Relaxed point defects in Sc3Zr2Si3 (P63/mcm)

Each is one defect in a periodic cell, named by the atoms that it adds and removes. Nearby atoms may have rearranged, and its site needn't be the most stable one. Unless it was free, the lattice is the bulk crystal's, which may come from another functional.

One interstitial N atom (NSc18Si18Zr12), relaxed in r2SCAN with the lattice free:
49
Lattice="7.9208 0 5.7718 -3.9604 6.8596 5.7718 -3.9604 -6.8596 5.7718" pbc="T T T"
Sc 0.963 -1.664 4.319
Sc -1.918 0 4.319
Sc 0.963 1.664 4.319
Si -1.556 -2.7 4.422
Si 3.12 0 4.422
Si -1.556 2.7 4.422
Zr -3.958 -2.288 5.767
Zr -3.958 2.288 5.767
Sc -4.868 -5.283 7.098
Sc -4.868 5.282 7.098
Si -2.375 -4.119 7.247
Sc -0.967 -1.681 7.226
Sc 1.943 0 7.226
Si 4.759 0 7.247
Sc -0.967 1.68 7.226
Si -2.375 4.119 7.247
Si 1.576 -2.725 7.277
Si -3.143 0 7.277
Si 1.576 2.725 7.277
Zr 0.003 -4.682 8.652
Zr -4.052 -2.341 8.652
Zr 4.058 -2.341 8.652
Zr -4.052 2.341 8.652
Zr 4.058 2.341 8.652
Zr 0.003 4.682 8.652
Si -1.57 -2.725 10.027
Si 3.149 0 10.027
Si -1.57 2.725 10.027
Si 2.381 -4.119 10.058
Sc 0.973 -1.681 10.079
Si -4.754 0 10.058
Sc -1.938 0 10.079
Sc 0.973 1.68 10.079
Si 2.381 4.119 10.058
Zr 0.004 -4.574 11.538
Zr -3.959 -2.286 11.538
N -7.918 0 11.538
Zr -3.959 2.286 11.538
Zr 0.004 4.574 11.538
Si 1.562 -2.7 12.883
Sc -6.097 0 12.87
Si -3.115 0 12.883
Si 1.562 2.7 12.883
Sc -0.958 -1.664 12.986
Sc 1.924 0 12.986
Sc -0.958 1.664 12.986
Sc 0.913 -1.577 15.978
Sc -1.818 0 15.978
Sc 0.913 1.577 15.978

One Zr vacancy (Sc18Si18Zr11), relaxed in r2SCAN:
47
Lattice="7.9413 0 -5.7578 -3.9707 6.8774 -5.7578 3.9707 6.8774 5.7578" pbc="T T T"
Si 6.343 2.693 -7.185
Sc 4.971 5.175 -7.153
Si -0.847 6.863 -7.189
Sc 2.031 6.88 -7.2
Sc 4.955 8.565 -7.228
Si 6.365 11.056 -7.249
Zr 0.018 9.159 -5.758
Zr 0 4.585 -5.714
Sc 6.967 1.718 -4.363
Sc 5.946 6.862 -4.363
Si 1.549 2.715 -4.266
Si 5.503 4.147 -4.331
Sc 3.001 5.181 -4.287
Sc -2.017 6.886 -4.287
Si 0.845 6.862 -4.266
Si 8.781 6.915 -4.331
Sc 2.999 8.556 -4.316
Si 5.52 9.589 -4.327
Si 1.574 11.057 -4.327
Sc 6.974 12.074 -4.316
Zr 7.941 4.585 -3.067
Zr 3.971 2.276 -2.879
Zr 0.014 9.178 -2.879
Zr 7.927 9.178 -2.879
Zr 3.971 11.462 -2.879
Zr 0 4.585 -2.691
Si 6.392 2.715 -1.492
Sc 4.94 5.181 -1.471
Si 7.096 6.862 -1.492
Sc 9.959 6.886 -1.471
Sc 0.974 1.718 -1.395
Si 2.438 4.147 -1.427
Si -0.84 6.915 -1.427
Sc 1.996 6.862 -1.395
Sc 4.942 8.556 -1.442
Si 2.421 9.589 -1.431
Si 6.367 11.057 -1.431
Sc 0.968 12.074 -1.442
Zr 7.941 4.585 -0.044
Zr 0 9.191 0
Zr 7.923 9.159 0
Si 1.599 2.693 1.427
Sc 2.97 5.175 1.395
Sc 5.91 6.88 1.442
Si 8.789 6.863 1.431
Sc 2.987 8.565 1.471
Si 1.577 11.056 1.492

One Sc vacancy (Sc17Si18Zr12, net moment 3.2 μB), relaxed in r2SCAN:
47
Lattice="7.9413 0 -5.7578 -3.9707 6.8774 -5.7578 3.9707 6.8774 5.7578" pbc="T T T"
Si -0.823 6.877 -7.494
Si 6.376 2.727 -7.329
Si 6.376 11.028 -7.329
Sc 1.99 6.877 -7.157
Sc 4.979 5.18 -7.135
Sc 4.979 8.574 -7.135
Zr 4.036 2.258 -5.759
Zr -0.172 4.737 -5.764
Zr -0.172 9.018 -5.764
Zr 4.036 11.496 -5.759
Si 1.541 2.766 -4.383
Si 5.548 4.183 -4.374
Si 0.96 6.877 -4.394
Si 8.749 6.877 -4.442
Si 5.548 9.572 -4.374
Si 1.541 10.989 -4.383
Sc 6.969 1.7 -4.303
Sc 3.02 5.183 -4.321
Sc 5.931 6.877 -4.278
Sc 3.02 8.572 -4.321
Sc 6.969 12.055 -4.303
Zr 4.028 2.373 -2.884
Zr 7.871 4.576 -2.863
Zr -0.023 4.806 -2.866
Zr -0.023 8.949 -2.866
Zr 7.871 9.179 -2.863
Zr 4.028 11.382 -2.884
Sc 0.969 1.703 -1.593
Sc 0.969 12.051 -1.593
Si 2.406 4.165 -1.487
Sc 9.938 6.877 -1.508
Si 2.406 9.59 -1.487
Sc 4.94 5.176 -1.411
Sc 2.079 6.877 -1.405
Si 7.086 6.877 -1.425
Sc 4.94 8.579 -1.411
Si 6.366 2.698 -1.304
Si 6.366 11.057 -1.304
Si -0.759 6.877 -1.11
Zr 0.067 4.429 0.011
Zr 0.067 9.326 0.011
Sc 2.992 5.177 1.436
Sc 5.914 6.877 1.387
Sc 2.992 8.578 1.436
Si 1.57 2.691 1.624
Si 8.782 6.877 1.553
Si 1.57 11.063 1.624

One Si vacancy (Sc18Si17Zr12), relaxed in r2SCAN:
47
Lattice="7.9413 0 -5.7578 -3.9707 6.8774 -5.7578 3.9707 6.8774 5.7578" pbc="T T T"
Sc 2.027 6.877 -7.323
Si 6.375 2.72 -7.229
Sc 4.943 5.19 -7.189
Si -0.829 6.877 -7.207
Sc 4.943 8.565 -7.189
Si 6.375 11.034 -7.229
Sc 6.974 1.687 -4.354
Si 5.528 4.18 -4.377
Si 5.528 9.575 -4.377
Sc 6.974 12.068 -4.354
Si 1.585 2.74 -4.332
Sc 3 5.173 -4.315
Sc -2.075 6.877 -4.318
Sc 5.937 6.877 -4.333
Si 8.786 6.877 -4.288
Sc 3 8.582 -4.315
Si 1.585 11.015 -4.332
Zr 4.019 2.325 -2.872
Zr 7.903 4.532 -2.883
Zr 0.019 4.635 -2.869
Zr 0.019 9.12 -2.869
Zr 7.903 9.222 -2.883
Zr 4.019 11.43 -2.872
Si 2.418 4.176 -1.471
Si 7.1 6.877 -1.513
Sc 9.958 6.877 -1.462
Si 2.418 9.579 -1.471
Sc 0.972 1.685 -1.449
Sc 4.944 5.198 -1.432
Si -0.833 6.877 -1.431
Sc 4.944 8.557 -1.432
Sc 0.972 12.069 -1.449
Si 6.373 2.707 -1.342
Sc 2.031 6.877 -1.286
Si 6.373 11.047 -1.342
Zr 3.934 2.277 -0.012
Zr 0.04 4.556 -0.008
Zr 7.953 4.635 -0.004
Zr 7.953 9.12 -0.004
Zr 0.04 9.199 -0.008
Zr 3.934 11.478 -0.012
Si 1.586 2.701 1.474
Sc 3.01 5.178 1.468
Sc 5.92 6.877 1.459
Si 8.794 6.877 1.491
Sc 3.01 8.577 1.468
Si 1.586 11.053 1.474
